Relaxed structures from a DFT study of CN adsorbed on Si-terminated PtSi(011) (axes b < a < c)

They can include metastable forms and reference structures, such as a clean host or a free molecule. Learned potentials proposed many of the starting structures, and made any amorphous part.

A slab (CNPt48Si48), relaxed in rev-vdW-DF2 with the first 48 atoms held:
98
Lattice="13.2958 0 0 -5.9615 11.8844 0 0 0 25" pbc="T T F"
Si 6.135 1.099 6
Si 12.101 1.52 6
Si 1.321 4.07 6
Si 7.286 4.491 6
Si -3.494 7.041 6
Si 2.472 7.462 6
Si 4.988 10.012 6
Si -2.342 10.433 6
Pt 3.877 0.831 6.859
Pt 8.06 2.352 6.859
Pt -0.938 3.802 6.859
Pt 3.245 5.323 6.859
Pt 7.544 6.773 6.859
Pt -1.569 8.294 6.859
Pt 2.729 9.744 6.859
Pt 6.912 11.265 6.859
Pt 10.164 0.376 7.21
Pt 1.167 1.826 7.21
Pt 5.35 3.347 7.21
Pt 9.648 4.797 7.21
Pt 0.535 6.318 7.21
Pt 4.834 7.768 7.21
Pt -4.279 9.289 7.21
Pt 0.019 10.739 7.21
Si 7.906 0.108 8.069
Si 10.422 2.658 8.069
Si 3.091 3.079 8.069
Si 5.607 5.629 8.069
Si -1.723 6.051 8.069
Si 0.793 8.601 8.069
Si 6.758 9.022 8.069
Si -4.021 11.572 8.069
Si 4.608 0.151 9.099
Si 7.124 2.701 9.099
Si -0.206 3.122 9.099
Si 2.31 5.672 9.099
Si 8.275 6.093 9.099
Si -2.505 8.643 9.099
Si 3.461 9.065 9.099
Si 5.977 11.615 9.099
Pt 0.567 0.984 9.958
Pt 4.866 2.433 9.958
Pt 9.049 3.955 9.958
Pt 0.051 5.405 9.958
Pt 4.234 6.926 9.958
Pt 8.533 8.376 9.958
Pt -0.58 9.897 9.958
Pt 3.719 11.347 9.958
Pt 6.943 0.477 10.272
Pt 11.177 1.97 10.266
Pt 2.141 3.443 10.268
Pt 6.362 4.94 10.265
Pt -2.675 6.415 10.265
Pt 1.546 7.908 10.263
Pt 5.809 9.383 10.261
Pt -3.265 10.883 10.265
Si 2.848 1.298 11.122
Si 8.936 1.656 11.108
Si -1.968 4.274 11.122
Si 4.133 4.607 11.119
Si 6.514 7.242 11.12
Si -0.686 7.583 11.121
Si 1.69 10.212 11.09
Si 7.8 10.551 11.122
Si -0.429 1.223 12.285
Si 5.554 1.629 12.286
Si 8.057 4.206 12.285
Si 0.726 4.606 12.289
Si 3.245 7.154 12.281
Si 9.206 7.59 12.29
Si -1.567 10.131 12.294
Si 4.412 10.542 12.283
Pt 10.527 0.972 13.036
Pt 1.558 2.421 13.046
Pt 5.733 3.942 13.043
Pt 0.919 6.916 13.034
Pt -3.896 9.899 13.048
Pt 10.035 5.406 13.051
Pt 5.215 8.366 13.055
Pt 0.41 11.325 13.105
Pt 3.602 0.425 13.199
Pt 7.849 1.923 13.214
Pt -1.236 3.388 13.197
Pt 3.031 4.864 13.201
Pt 7.246 6.37 13.199
Pt -1.785 7.837 13.206
Pt 2.429 9.341 13.168
Pt 6.7 10.815 13.208
Si 2.671 11.645 14.071
Si 1.314 0.173 14.155
Si 3.83 2.714 14.167
Si 9.783 3.152 14.153
Si -0.99 5.683 14.169
Si 4.97 6.1 14.162
Si 7.489 8.658 14.169
Si 0.152 9.066 14.152
N 2.971 11.439 15.775
C 3.18 11.278 16.93
